Relaxed structures from a DFT study of these cases:
- an N vacancy with added H near the interface of pseudomorphic Al0.25Ga0.75N on GaN(0001)
- an N vacancy near the interface of pseudomorphic Al0.25Ga0.75N on GaN(0001)

They can include metastable forms and reference structures, such as a clean host or a free molecule. Learned potentials proposed many of the starting structures, and made any amorphous part.

A periodic cell (Al20Ga140HN159, charge -2), relaxed in r2SCAN:
320
Lattice="12.7344 0 0 0 11.0283 0 0 0 25.7721" pbc="T T T"
N 3.185 1.837 0.659
N 6.37 1.84 0.705
N 9.55 1.84 0.664
N 12.732 1.841 0.703
N 1.59 4.595 0.703
N 4.78 4.594 0.703
N 7.96 4.596 0.707
N 11.143 4.594 0.705
N 3.184 7.356 0.701
N 6.37 7.354 0.66
N 9.548 7.356 0.708
N 12.731 7.354 0.659
N 1.592 10.109 0.7
N 4.776 10.107 0.704
N 7.96 10.109 0.71
N 11.137 10.112 0.707
Ga 1.594 0.922 1.331
Ga 4.774 0.92 1.332
Ga 7.965 0.922 1.341
Ga 11.137 0.925 1.339
Ga -0.001 3.677 1.345
Ga 3.185 3.67 1.33
Ga 6.37 3.676 1.346
Ga 9.551 3.671 1.341
Ga 1.586 6.439 1.33
Ga 4.782 6.438 1.328
Ga 7.953 6.437 1.341
Ga 11.144 6.436 1.334
Ga 3.183 9.193 1.341
Ga 6.368 9.184 1.34
Ga 12.732 9.188 1.332
Ga 9.55 9.191 1.353
N 1.588 0.92 3.277
N 4.782 0.916 3.279
N 7.964 0.92 3.292
N 11.14 0.926 3.289
N -0.001 3.679 3.288
N 3.188 3.673 3.278
N 6.375 3.674 3.289
N 9.553 3.676 3.292
N 1.588 6.441 3.278
N 4.781 6.437 3.273
N 7.955 6.434 3.292
N 11.136 6.433 3.282
N 3.184 9.197 3.284
N 6.369 9.186 3.29
N 9.55 9.192 3.298
N 12.73 9.198 3.278
Ga 0.002 1.843 3.936
Ga 3.186 1.828 3.917
Ga 6.369 1.838 3.937
Ga 9.552 1.841 3.946
Ga 1.594 4.598 3.919
Ga 4.784 4.6 3.918
Ga 7.962 4.596 3.943
Ga 11.145 4.597 3.939
Ga 3.19 7.358 3.917
Ga 6.365 7.351 3.945
Ga 9.548 7.353 3.94
Ga 12.724 7.361 3.918
Ga 1.591 10.111 3.931
Ga 4.777 10.107 3.936
Ga 7.957 10.11 3.942
Ga 11.141 10.116 3.937
N 3.189 1.812 5.849
N 0.004 1.85 5.883
N 6.371 1.839 5.883
N 9.552 1.844 5.891
N 1.604 4.604 5.86
N 4.795 4.601 5.854
N 7.965 4.595 5.89
N 11.151 4.597 5.886
N 6.362 7.347 5.891
N 3.196 7.363 5.853
N 9.543 7.355 5.886
N 12.71 7.371 5.851
N 1.591 10.109 5.875
N 4.777 10.101 5.881
N 7.955 10.11 5.89
N 11.136 10.123 5.883
Ga 1.593 0.92 6.531
Ga 4.78 0.91 6.527
Ga 7.961 0.921 6.54
Ga 11.149 0.932 6.543
Ga 0.018 3.689 6.539
Ga 3.211 3.655 6.464
Ga 6.368 3.677 6.543
Ga 9.559 3.682 6.547
Ga 4.763 6.426 6.539
Ga 7.955 6.432 6.543
Ga 11.139 6.436 6.535
Ga 1.583 6.469 6.466
Ga 3.18 9.188 6.539
Ga 6.364 9.184 6.54
Ga 9.551 9.194 6.54
Ga 12.729 9.201 6.528
N 3.235 3.615 8.365
N 1.558 6.515 8.371
N 1.589 0.921 8.468
N 4.793 0.892 8.466
N 7.965 0.915 8.486
N 11.154 0.95 8.484
N 0.05 3.714 8.499
N 6.368 3.671 8.491
N 9.568 3.686 8.488
N 4.743 6.413 8.486
N 7.946 6.428 8.488
N 11.128 6.437 8.472
N 3.175 9.186 8.487
N 6.363 9.171 8.485
N 9.55 9.196 8.489
N 12.719 9.221 8.464
Ga 1.689 4.663 8.976
Ga 3.196 1.819 9.11
Ga 6.365 1.828 9.131
Ga 9.556 1.849 9.134
Ga 7.962 4.588 9.141
Ga 6.338 7.327 9.134
Ga 9.542 7.349 9.137
Ga 12.712 7.38 9.115
Ga 1.581 10.118 9.133
Ga 4.768 10.091 9.136
Ga 7.949 10.102 9.133
Ga 11.141 10.138 9.137
Ga 0.023 1.871 9.166
Ga 4.739 4.563 9.154
Ga 11.172 4.606 9.173
Ga 3.138 7.334 9.152
H 2.347 4.944 10.358
N 3.237 1.702 11.036
N 12.615 7.473 11.039
N 6.369 1.81 11.083
N 9.533 1.847 11.079
N 0.006 1.882 11.094
N 4.705 4.531 11.103
N 7.935 4.576 11.09
N 11.142 4.59 11.097
N 3.082 7.298 11.1
N 6.317 7.306 11.082
N 9.508 7.348 11.086
N 4.77 10.044 11.085
N 1.571 10.114 11.082
N 7.934 10.096 11.085
N 11.104 10.168 11.085
Ga 1.589 0.943 11.705
Ga 4.788 0.861 11.717
Ga 7.961 0.913 11.719
Ga 11.155 0.984 11.716
Ga 2.944 3.558 11.706
Ga 6.318 3.659 11.709
Ga 9.567 3.685 11.716
Ga 1.347 6.276 11.68
Ga 4.686 6.377 11.713
Ga 7.925 6.414 11.716
Ga 11.134 6.423 11.703
Ga 3.139 9.141 11.705
Ga 6.351 9.142 11.717
Ga 9.544 9.192 11.703
Ga 12.698 9.239 11.717
Ga 0.334 3.877 11.788
N 1.626 0.934 13.687
N 4.75 0.919 13.688
N 7.99 0.932 13.686
N 11.108 0.945 13.689
N 9.546 3.641 13.688
N 6.369 3.667 13.664
N 4.793 6.441 13.686
N 7.917 6.445 13.684
N 1.55 6.468 13.739
N 11.163 6.458 13.684
N 6.364 9.14 13.685
N 3.176 9.187 13.662
N 9.543 9.19 13.658
N 12.72 9.166 13.688
N 3.207 3.622 13.762
N 12.728 3.677 13.755
Ga 0.005 1.846 14.291
Al 3.188 1.831 14.294
Ga 6.362 1.833 14.29
Al 9.551 1.842 14.279
Ga 1.606 4.6 14.307
Ga 4.77 4.582 14.294
Ga 7.955 4.587 14.285
Ga 11.146 4.598 14.288
Ga 3.163 7.344 14.285
Al 6.351 7.337 14.274
Ga 9.544 7.349 14.282
Al 12.729 7.357 14.285
Ga 1.586 10.111 14.286
Ga 4.767 10.095 14.287
Ga 7.952 10.103 14.286
Ga 11.134 10.119 14.287
N 3.184 1.821 16.2
N 9.546 1.838 16.183
N 6.363 7.348 16.178
N 12.719 7.358 16.193
N 6.365 1.87 16.259
N 12.733 1.863 16.271
N 1.566 4.579 16.29
N 4.816 4.58 16.273
N 7.925 4.574 16.256
N 11.162 4.583 16.269
N 3.188 7.39 16.267
N 9.541 7.389 16.253
N 1.619 10.086 16.259
N 4.743 10.085 16.257
N 7.984 10.089 16.254
N 11.102 10.093 16.256
Ga 7.963 0.921 16.846
Ga 11.135 0.923 16.848
Ga 3.187 3.666 16.841
Al 6.366 3.675 16.848
Ga 9.548 3.671 16.848
Al 12.732 3.676 16.835
Ga 1.583 6.44 16.842
Ga 7.948 6.433 16.844
Al 3.18 9.186 16.846
Ga 6.363 9.177 16.845
Al 9.545 9.189 16.842
Ga 12.727 9.185 16.848
Ga 1.593 0.915 16.854
Ga 4.77 0.914 16.852
Ga 4.777 6.434 16.851
Ga 11.139 6.437 16.85
N 6.368 3.672 18.748
N 12.729 3.674 18.743
N 3.181 9.191 18.747
N 9.546 9.189 18.742
N 1.623 0.935 18.822
N 4.744 0.934 18.818
N 7.99 0.935 18.813
N 11.104 0.936 18.816
N 3.185 3.634 18.817
N 9.546 3.636 18.816
N 1.555 6.456 18.817
N 4.807 6.452 18.82
N 7.922 6.45 18.812
N 11.17 6.454 18.819
N 6.365 9.149 18.812
N 12.729 9.154 18.816
Al 3.183 1.836 19.407
Ga 6.367 1.842 19.409
Al 9.548 1.837 19.408
Ga 12.731 1.845 19.404
Ga 1.585 4.591 19.397
Ga 4.779 4.59 19.405
Ga 7.952 4.591 19.408
Ga 11.146 4.591 19.404
Al 6.365 7.35 19.408
Ga 3.18 7.357 19.405
Ga 9.546 7.357 19.407
Al 12.731 7.353 19.406
Ga 1.594 10.105 19.409
Ga 4.768 10.103 19.408
Ga 7.961 10.104 19.406
Ga 11.133 10.106 19.407
N 3.183 1.836 21.301
N 9.548 1.837 21.301
N 6.367 7.352 21.301
N 12.731 7.353 21.301
N 6.367 1.875 21.372
N 12.732 1.876 21.371
N 1.557 4.575 21.367
N 4.808 4.575 21.371
N 7.925 4.576 21.372
N 11.173 4.576 21.37
N 3.182 7.39 21.371
N 9.547 7.391 21.371
N 1.622 10.089 21.373
N 4.742 10.088 21.372
N 7.99 10.09 21.37
N 11.106 10.09 21.372
Ga 1.596 0.923 21.966
Ga 4.768 0.922 21.968
Ga 7.964 0.922 21.97
Ga 11.134 0.923 21.968
Ga 3.181 3.669 21.964
Al 6.366 3.676 21.97
Ga 9.549 3.668 21.968
Al 12.733 3.676 21.966
Ga 1.583 6.435 21.964
Ga 4.78 6.436 21.966
Ga 7.951 6.436 21.969
Ga 11.146 6.436 21.967
Al 3.182 9.189 21.969
Ga 6.366 9.182 21.969
Al 9.548 9.19 21.971
Ga 12.731 9.182 21.968
N 1.625 0.94 23.925
N 4.74 0.939 23.926
N 7.994 0.938 23.928
N 11.105 0.94 23.926
N 3.183 3.636 23.924
N 9.549 3.635 23.927
N 6.368 3.676 23.863
N 12.733 3.677 23.861
N 1.555 6.454 23.924
N 4.81 6.454 23.925
N 7.923 6.453 23.927
N 11.175 6.454 23.926
N 6.367 9.15 23.926
N 3.183 9.191 23.862
N 9.548 9.191 23.864
N 12.731 9.15 23.926
Al 3.183 1.838 24.535
Ga 6.368 1.842 24.528
Al 9.55 1.839 24.539
Ga 12.733 1.843 24.526
Ga 1.587 4.593 24.525
Ga 4.779 4.593 24.525
Ga 7.955 4.593 24.53
Ga 11.145 4.593 24.527
Ga 3.182 7.356 24.524
Al 6.367 7.353 24.537
Ga 9.549 7.357 24.53
Al 12.732 7.353 24.535
Ga 1.594 10.108 24.524
Ga 4.772 10.106 24.527
Ga 7.962 10.107 24.532
Ga 11.136 10.108 24.529

A periodic cell (Al20Ga140HN159, charge -1, net moment 1 μB), relaxed in r2SCAN:
320
Lattice="12.7344 0 0 0 11.0283 0 0 0 25.7721" pbc="T T T"
N 3.174 1.835 0.661
N 6.355 1.837 0.709
N 9.539 1.833 0.659
N 12.724 1.835 0.705
N 1.579 4.59 0.705
N 4.765 4.591 0.708
N 7.943 4.59 0.707
N 11.132 4.59 0.705
N 3.173 7.349 0.708
N 6.354 7.348 0.664
N 9.539 7.35 0.706
N 12.725 7.348 0.659
N 1.584 10.103 0.707
N 4.762 10.105 0.71
N 7.949 10.104 0.708
N 11.13 10.102 0.705
Ga 1.588 0.917 1.335
Ga 4.757 0.918 1.34
Ga 7.951 0.918 1.336
Ga 11.125 0.916 1.331
Ga 3.171 3.666 1.337
Ga 9.537 3.666 1.332
Ga 12.722 3.672 1.345
Ga 1.575 6.432 1.336
Ga 4.768 6.43 1.342
Ga 7.941 6.432 1.337
Ga 11.137 6.434 1.333
Ga 6.355 9.18 1.338
Ga 9.539 9.185 1.347
Ga 12.724 9.179 1.335
Ga 6.352 3.672 1.351
Ga 3.172 9.184 1.351
N 1.582 0.912 3.286
N 4.754 0.915 3.293
N 7.941 0.913 3.288
N 11.121 0.91 3.281
N 3.164 3.668 3.288
N 6.343 3.671 3.3
N 9.527 3.666 3.282
N 12.715 3.668 3.291
N 1.573 6.427 3.287
N 4.758 6.425 3.296
N 7.938 6.428 3.289
N 11.128 6.432 3.284
N 3.168 9.18 3.3
N 6.349 9.181 3.292
N 9.533 9.183 3.294
N 12.719 9.18 3.288
Ga 3.165 1.837 3.945
Ga 6.348 1.831 3.935
Ga 9.532 1.83 3.929
Ga 12.717 1.824 3.92
Ga 1.574 4.589 3.933
Ga 4.748 4.586 3.947
Ga 7.937 4.589 3.932
Ga 11.118 4.591 3.919
Ga 3.163 7.341 3.943
Ga 6.347 7.344 3.94
Ga 9.533 7.344 3.931
Ga 12.72 7.343 3.94
Ga 1.575 10.102 3.932
Ga 4.758 10.103 3.936
Ga 7.941 10.102 3.932
Ga 11.127 10.099 3.929
N 3.161 1.842 5.897
N 6.345 1.83 5.885
N 9.527 1.828 5.877
N 12.713 1.813 5.861
N 1.56 4.583 5.876
N 4.736 4.582 5.901
N 7.927 4.587 5.882
N 11.105 4.593 5.861
N 3.156 7.336 5.895
N 6.342 7.342 5.89
N 9.527 7.342 5.881
N 12.718 7.339 5.889
N 1.573 10.099 5.881
N 4.754 10.103 5.887
N 7.938 10.1 5.883
N 11.123 10.093 5.878
Ga 1.572 0.91 6.524
Ga 4.75 0.915 6.532
Ga 7.936 0.91 6.525
Ga 11.121 0.905 6.514
Ga 6.334 3.668 6.533
Ga 9.523 3.668 6.517
Ga 12.695 3.658 6.493
Ga 4.749 6.421 6.54
Ga 7.936 6.423 6.528
Ga 11.122 6.424 6.523
Ga 3.161 9.178 6.531
Ga 6.346 9.182 6.529
Ga 9.531 9.179 6.525
Ga 12.718 9.178 6.529
Ga 3.131 3.68 6.575
Ga 1.566 6.404 6.559
N 12.637 3.623 8.401
N 1.576 0.908 8.47
N 4.753 0.916 8.48
N 7.935 0.907 8.475
N 11.107 0.891 8.459
N 3.101 3.69 8.535
N 6.328 3.668 8.483
N 9.504 3.664 8.463
N 1.564 6.39 8.51
N 4.753 6.421 8.489
N 7.937 6.424 8.478
N 11.124 6.427 8.471
N 3.166 9.18 8.48
N 6.349 9.18 8.479
N 9.53 9.176 8.477
N 12.719 9.181 8.478
Ga 3.158 1.844 9.133
Ga 6.346 1.83 9.121
Ga 9.531 1.829 9.105
Ga 12.701 1.811 9.092
Ga 4.724 4.581 9.14
Ga 7.928 4.585 9.118
Ga 11.102 4.58 9.098
Ga 3.153 7.334 9.128
Ga 6.344 7.34 9.123
Ga 9.535 7.338 9.119
Ga 12.725 7.337 9.127
Ga 1.576 10.104 9.121
Ga 4.758 10.104 9.12
Ga 7.942 10.099 9.118
Ga 11.125 10.095 9.117
Ga 1.417 4.531 9.304
N 12.719 1.793 11.039
N 11.13 4.593 11.046
N 3.22 1.794 11.078
N 6.381 1.831 11.077
N 9.544 1.836 11.056
N 4.802 4.578 11.085
N 7.971 4.591 11.071
N 6.367 7.338 11.074
N 9.55 7.344 11.072
N 3.215 7.411 11.071
N 12.72 7.396 11.076
N 1.592 10.118 11.076
N 4.802 10.11 11.072
N 7.957 10.102 11.074
N 11.127 10.115 11.07
Ga 0.171 3.732 11.464
Ga 1.594 0.937 11.699
Ga 4.802 0.905 11.721
Ga 7.969 0.914 11.708
Ga 11.139 0.93 11.698
Ga 6.387 3.672 11.704
Ga 9.573 3.672 11.698
Ga 4.761 6.42 11.715
Ga 7.961 6.425 11.707
Ga 11.159 6.421 11.695
Ga 1.605 6.514 11.741
Ga 3.197 9.223 11.703
Ga 6.373 9.173 11.711
Ga 9.552 9.182 11.698
Ga 12.725 9.22 11.714
Ga 3.211 3.628 11.784
H 2.359 5.053 11.807
N 0.073 3.718 13.521
N 9.563 9.198 13.65
N 1.645 0.945 13.668
N 4.772 0.932 13.685
N 8.008 0.94 13.672
N 11.13 0.958 13.663
N 9.581 3.647 13.663
N 6.4 3.679 13.656
N 1.563 6.514 13.733
N 4.815 6.454 13.681
N 7.941 6.453 13.672
N 11.187 6.466 13.663
N 0.003 9.179 13.677
N 3.199 9.21 13.656
N 6.382 9.152 13.675
N 3.247 3.611 13.765
Ga 0.031 1.888 14.224
Ga 11.203 4.597 14.222
Al 3.21 1.822 14.301
Ga 6.387 1.843 14.291
Al 9.57 1.849 14.264
Ga 1.635 4.619 14.252
Ga 4.812 4.598 14.307
Ga 7.991 4.598 14.282
Al -0.001 7.379 14.287
Ga 3.2 7.373 14.299
Al 6.379 7.351 14.273
Ga 9.565 7.355 14.278
Ga 1.6 10.123 14.285
Ga 4.794 10.11 14.293
Ga 7.971 10.112 14.284
Ga 11.152 10.133 14.282
N 3.2 1.827 16.194
N 9.562 1.845 16.162
N 0.016 1.894 16.209
N 1.578 4.587 16.232
N 7.948 4.582 16.244
N 11.2 4.581 16.208
N 0 7.368 16.183
N 6.381 7.356 16.171
N 9.561 7.394 16.241
N 1.631 10.098 16.248
N 8.001 10.097 16.245
N 11.12 10.105 16.243
N 6.383 1.879 16.252
N 4.832 4.588 16.267
N 3.202 7.4 16.26
N 4.76 10.093 16.253
Ga 1.6 0.931 16.838
Ga 7.981 0.928 16.843
Ga 11.156 0.94 16.826
Al 0.02 3.688 16.824
Ga 3.198 3.674 16.831
Al 6.388 3.681 16.847
Ga 9.577 3.679 16.827
Ga 1.595 6.445 16.831
Ga 7.966 6.441 16.842
Ga 11.158 6.435 16.833
Ga 0.006 9.195 16.846
Al 3.193 9.2 16.847
Ga 6.381 9.185 16.847
Al 9.563 9.197 16.837
Ga 4.787 0.923 16.855
Ga 4.795 6.445 16.854
N 0.009 3.681 18.723
N 6.38 3.678 18.741
N 3.189 9.198 18.741
N 9.558 9.194 18.733
N 1.627 0.944 18.802
N 4.753 0.94 18.813
N 8.002 0.941 18.804
N 11.12 0.946 18.793
N 3.192 3.642 18.8
N 9.563 3.643 18.793
N 1.565 6.457 18.799
N 4.817 6.458 18.813
N 7.933 6.456 18.804
N 11.181 6.452 18.797
N 0.005 9.159 18.806
N 6.375 9.155 18.808
Al 3.189 1.843 19.4
Ga 6.378 1.847 19.408
Al 9.561 1.844 19.397
Ga 0.006 1.852 19.401
Ga 1.595 4.596 19.397
Ga 4.788 4.594 19.403
Ga 7.966 4.595 19.403
Ga 11.158 4.595 19.4
Al 0.005 7.355 19.398
Ga 3.188 7.363 19.404
Al 6.375 7.355 19.408
Ga 9.559 7.361 19.401
Ga 1.602 10.113 19.406
Ga 4.777 10.108 19.41
Ga 7.973 10.109 19.405
Ga 11.143 10.114 19.4
N 3.185 1.839 21.293
N 9.553 1.84 21.29
N 0.001 7.354 21.29
N 6.37 7.354 21.298
N 0.001 1.879 21.362
N 6.37 1.877 21.367
N 1.56 4.577 21.36
N 4.81 4.577 21.365
N 7.929 4.577 21.364
N 11.178 4.577 21.361
N 3.184 7.392 21.365
N 9.553 7.392 21.363
N 1.626 10.092 21.366
N 4.744 10.09 21.369
N 7.993 10.092 21.365
N 11.11 10.093 21.362
Ga 1.599 0.925 21.966
Ga 4.769 0.924 21.968
Ga 7.968 0.924 21.967
Ga 11.137 0.925 21.965
Al 0.001 3.678 21.966
Ga 3.184 3.67 21.965
Al 6.369 3.677 21.968
Ga 9.553 3.67 21.966
Ga 1.585 6.438 21.964
Ga 4.782 6.438 21.967
Ga 7.955 6.438 21.968
Ga 11.15 6.438 21.964
Ga 0 9.184 21.964
Al 3.184 9.191 21.969
Ga 6.369 9.184 21.97
Al 9.552 9.191 21.967
N 1.622 0.938 23.923
N 4.736 0.938 23.925
N 7.989 0.938 23.924
N 11.103 0.938 23.922
N 3.179 3.634 23.923
N 9.546 3.634 23.923
N 6.362 3.675 23.861
N 12.73 3.675 23.859
N 1.552 6.452 23.922
N 4.805 6.452 23.924
N 7.919 6.452 23.925
N 11.172 6.452 23.922
N 6.362 9.148 23.927
N 12.729 9.148 23.922
N 3.179 9.189 23.862
N 9.546 9.189 23.86
Al 3.178 1.837 24.536
Ga 6.361 1.841 24.529
Al 9.545 1.836 24.535
Ga 12.729 1.841 24.527
Ga 1.583 4.592 24.527
Ga 4.773 4.591 24.529
Ga 7.949 4.591 24.528
Ga 11.141 4.591 24.526
Al 6.361 7.35 24.539
Ga 3.178 7.354 24.529
Ga 9.545 7.355 24.527
Al 12.729 7.35 24.535
Ga 1.59 10.105 24.528
Ga 4.766 10.106 24.53
Ga 7.957 10.105 24.529
Ga 11.134 10.105 24.526

A periodic cell (Al20Ga140HN159, charge -2), relaxed in r2SCAN:
320
Lattice="12.7344 0 0 0 11.0283 0 0 0 25.7721" pbc="T T T"
N 3.176 1.843 0.655
N 6.359 1.846 0.706
N 9.542 1.843 0.659
N 12.727 1.844 0.701
N 1.582 4.599 0.699
N 4.77 4.598 0.701
N 7.948 4.598 0.705
N 11.135 4.598 0.7
N 3.178 7.359 0.701
N 6.36 7.357 0.658
N 9.541 7.359 0.701
N 12.726 7.357 0.654
N 1.586 10.116 0.699
N 4.768 10.116 0.703
N 7.953 10.113 0.705
N 11.131 10.114 0.701
Ga 1.59 0.93 1.335
Ga 4.761 0.93 1.339
Ga 7.956 0.927 1.338
Ga 11.129 0.928 1.335
Ga 3.176 3.675 1.334
Ga 9.542 3.675 1.336
Ga 12.726 3.681 1.344
Ga 1.579 6.442 1.33
Ga 4.774 6.439 1.334
Ga 7.946 6.441 1.337
Ga 11.138 6.44 1.33
Ga 3.176 9.198 1.341
Ga 6.359 9.189 1.336
Ga 9.543 9.195 1.347
Ga 12.726 9.192 1.328
Ga 6.358 3.682 1.352
N 1.587 0.935 3.284
N 4.762 0.935 3.288
N 7.951 0.928 3.288
N 11.13 0.931 3.284
N 3.174 3.685 3.28
N 6.355 3.686 3.298
N 9.539 3.683 3.285
N 12.724 3.686 3.286
N 1.581 6.447 3.276
N 4.772 6.438 3.281
N 7.948 6.442 3.286
N 11.131 6.441 3.275
N 3.176 9.206 3.284
N 6.358 9.196 3.286
N 9.541 9.198 3.292
N 12.724 9.204 3.274
Ga 6.358 1.848 3.939
Ga 9.541 1.848 3.939
Ga 12.726 1.85 3.935
Ga 3.173 1.857 3.949
Ga 1.583 4.607 3.929
Ga 4.758 4.602 3.945
Ga 7.949 4.604 3.94
Ga 11.133 4.605 3.933
Ga 3.181 7.365 3.918
Ga 6.357 7.36 3.939
Ga 9.542 7.358 3.935
Ga 12.719 7.366 3.92
Ga 1.582 10.123 3.927
Ga 4.768 10.123 3.933
Ga 7.949 10.117 3.937
Ga 11.134 10.12 3.931
N 3.171 1.869 5.894
N 6.359 1.851 5.884
N 9.539 1.852 5.883
N 12.726 1.853 5.876
N 1.577 4.62 5.864
N 4.751 4.6 5.892
N 7.947 4.604 5.886
N 11.131 4.607 5.874
N 3.191 7.376 5.852
N 6.36 7.362 5.883
N 9.539 7.361 5.881
N 12.707 7.376 5.853
N 1.581 10.127 5.869
N 4.772 10.132 5.877
N 7.95 10.119 5.884
N 11.13 10.124 5.875
Ga 1.583 0.936 6.532
Ga 4.761 0.942 6.536
Ga 7.949 0.93 6.534
Ga 11.135 0.934 6.527
Ga 6.349 3.689 6.541
Ga 9.546 3.691 6.539
Ga 12.733 3.698 6.542
Ga 4.763 6.441 6.53
Ga 7.949 6.442 6.535
Ga 11.137 6.441 6.529
Ga 1.581 6.468 6.49
Ga 3.176 9.21 6.517
Ga 6.355 9.201 6.532
Ga 9.544 9.198 6.531
Ga 12.725 9.206 6.523
Ga 3.14 3.712 6.586
N 1.582 6.538 8.383
N 1.587 0.934 8.47
N 4.765 0.947 8.477
N 7.95 0.922 8.481
N 11.127 0.928 8.467
N 3.109 3.726 8.533
N 6.351 3.685 8.484
N 9.544 3.687 8.485
N 12.724 3.687 8.464
N 4.768 6.435 8.469
N 7.951 6.437 8.48
N 11.138 6.437 8.472
N 3.187 9.235 8.455
N 6.358 9.195 8.479
N 9.543 9.19 8.48
N 12.719 9.225 8.465
Ga 6.358 1.848 9.128
Ga 9.546 1.846 9.121
Ga 3.163 1.878 9.141
Ga 12.729 1.854 9.118
Ga 7.95 4.596 9.131
Ga 11.161 4.592 9.148
Ga 6.351 7.347 9.127
Ga 9.552 7.345 9.126
Ga 0 7.379 9.102
Ga 3.177 7.386 9.085
Ga 1.586 10.129 9.118
Ga 4.771 10.135 9.123
Ga 7.951 10.109 9.124
Ga 11.134 10.124 9.124
Ga 4.731 4.592 9.155
Ga 1.492 4.748 9.335
N 3.246 7.446 11.017
N 12.708 1.738 11.05
N 3.216 1.764 11.073
N 6.387 1.823 11.08
N 9.547 1.827 11.069
N 4.759 4.533 11.083
N 11.226 4.55 11.094
N 7.984 4.573 11.082
N 6.364 7.318 11.074
N 9.559 7.316 11.078
N 12.719 7.388 11.052
N 1.59 10.1 11.07
N 4.811 10.116 11.073
N 7.959 10.089 11.078
N 11.123 10.093 11.075
Ga 1.642 6.389 11.52
Ga 0.314 3.607 11.643
Ga 1.595 0.909 11.704
Ga 4.797 0.911 11.72
Ga 7.967 0.906 11.712
Ga 11.132 0.902 11.709
Ga 6.358 3.667 11.696
Ga 9.609 3.667 11.708
Ga 4.726 6.38 11.691
Ga 7.958 6.409 11.707
Ga 11.185 6.393 11.698
Ga 3.2 9.217 11.69
Ga 6.365 9.155 11.705
Ga 9.553 9.157 11.697
Ga 12.732 9.19 11.709
Ga 2.978 3.597 11.826
H 2.669 5.208 11.985
N 3.184 9.18 13.649
N 1.628 0.914 13.684
N 4.757 0.908 13.691
N 7.993 0.92 13.679
N 11.11 0.924 13.679
N 9.556 3.625 13.676
N 0.004 3.663 13.666
N 6.38 3.659 13.655
N 4.795 6.429 13.669
N 7.923 6.433 13.675
N 11.164 6.439 13.671
N 1.522 6.454 13.659
N 6.369 9.131 13.674
N 9.547 9.174 13.652
N 12.724 9.151 13.677
N 3.222 3.573 13.825
Ga 3.15 7.322 14.245
Ga 0.008 1.837 14.273
Al 3.193 1.791 14.318
Ga 6.369 1.826 14.287
Al 9.555 1.828 14.27
Ga 1.605 4.59 14.262
Ga 4.781 4.572 14.29
Ga 7.967 4.576 14.276
Ga 11.163 4.576 14.262
Al 6.354 7.327 14.261
Ga 9.549 7.332 14.275
Al 12.728 7.339 14.257
Ga 1.588 10.092 14.28
Ga 4.777 10.082 14.284
Ga 7.957 10.091 14.279
Ga 11.139 10.1 14.281
N 3.184 1.794 16.215
N 9.549 1.826 16.173
N 7.93 4.563 16.246
N 11.17 4.568 16.247
N 6.364 7.337 16.166
N 12.721 7.344 16.171
N 3.179 7.375 16.234
N 9.544 7.376 16.245
N 7.987 10.078 16.246
N 11.105 10.08 16.248
N 0 1.856 16.252
N 6.367 1.86 16.255
N 1.56 4.569 16.256
N 4.819 4.569 16.267
N 1.617 10.071 16.25
N 4.746 10.07 16.252
Ga 7.965 0.91 16.84
Ga 11.137 0.912 16.838
Al 0.001 3.667 16.826
Ga 3.183 3.654 16.82
Al 6.369 3.665 16.843
Ga 9.554 3.661 16.836
Ga 1.58 6.425 16.826
Ga 4.773 6.426 16.834
Ga 7.949 6.422 16.835
Ga 11.144 6.423 16.835
Al 3.179 9.17 16.831
Ga 6.366 9.164 16.838
Al 9.547 9.177 16.835
Ga 12.728 9.168 16.837
Ga 1.588 0.899 16.852
Ga 4.775 0.898 16.854
N 6.368 3.664 18.741
N 12.729 3.666 18.732
N 3.18 9.18 18.734
N 9.546 9.18 18.734
N 1.618 0.925 18.816
N 4.745 0.924 18.817
N 7.99 0.927 18.806
N 11.104 0.928 18.805
N 3.182 3.627 18.801
N 9.547 3.628 18.805
N 1.553 6.446 18.802
N 4.804 6.446 18.805
N 7.921 6.442 18.803
N 11.17 6.444 18.805
N 6.365 9.14 18.805
N 12.728 9.143 18.806
Al 3.181 1.829 19.397
Ga 6.367 1.834 19.405
Al 9.548 1.83 19.401
Ga 12.729 1.837 19.4
Ga 1.585 4.583 19.389
Ga 4.776 4.583 19.393
Ga 7.952 4.583 19.401
Ga 11.146 4.583 19.396
Ga 3.178 7.348 19.398
Al 6.363 7.342 19.4
Ga 9.546 7.349 19.398
Al 12.73 7.343 19.397
Ga 1.593 10.094 19.402
Ga 4.766 10.092 19.403
Ga 7.961 10.096 19.401
Ga 11.133 10.098 19.399
N 3.18 1.833 21.292
N 9.545 1.833 21.294
N 6.363 7.347 21.294
N 12.729 7.347 21.292
N 6.364 1.871 21.367
N 12.728 1.872 21.364
N 1.554 4.571 21.358
N 4.804 4.571 21.361
N 7.922 4.572 21.364
N 11.17 4.571 21.362
N 3.179 7.385 21.363
N 9.545 7.386 21.363
N 1.62 10.084 21.366
N 4.738 10.083 21.366
N 7.987 10.085 21.364
N 11.104 10.085 21.363
Ga 1.593 0.919 21.96
Ga 4.764 0.918 21.963
Ga 7.961 0.918 21.966
Ga 11.131 0.919 21.963
Ga 3.178 3.665 21.959
Al 6.362 3.672 21.964
Ga 9.546 3.665 21.963
Al 12.73 3.673 21.962
Ga 1.58 6.431 21.959
Ga 4.776 6.431 21.961
Ga 7.947 6.432 21.964
Ga 11.143 6.432 21.961
Al 3.178 9.184 21.966
Ga 6.362 9.177 21.965
Al 9.545 9.186 21.965
Ga 12.728 9.178 21.962
N 1.621 0.94 23.919
N 4.734 0.939 23.921
N 7.987 0.939 23.924
N 11.1 0.94 23.921
N 3.177 3.636 23.918
N 9.543 3.635 23.921
N 6.361 3.676 23.858
N 12.728 3.676 23.856
N 1.55 6.453 23.919
N 4.805 6.453 23.92
N 7.917 6.453 23.921
N 11.17 6.453 23.919
N 6.361 9.149 23.922
N 3.178 9.19 23.859
N 9.543 9.19 23.858
N 12.727 9.15 23.92
Al 3.177 1.839 24.532
Ga 6.36 1.843 24.527
Al 9.544 1.839 24.535
Ga 12.728 1.843 24.524
Ga 1.582 4.593 24.522
Ga 4.773 4.593 24.524
Ga 7.948 4.593 24.527
Ga 11.14 4.593 24.523
Ga 3.178 7.356 24.524
Al 6.361 7.352 24.534
Ga 9.543 7.357 24.524
Al 12.727 7.353 24.531
Ga 1.589 10.109 24.523
Ga 4.766 10.108 24.526
Ga 7.956 10.107 24.527
Ga 11.131 10.108 24.524
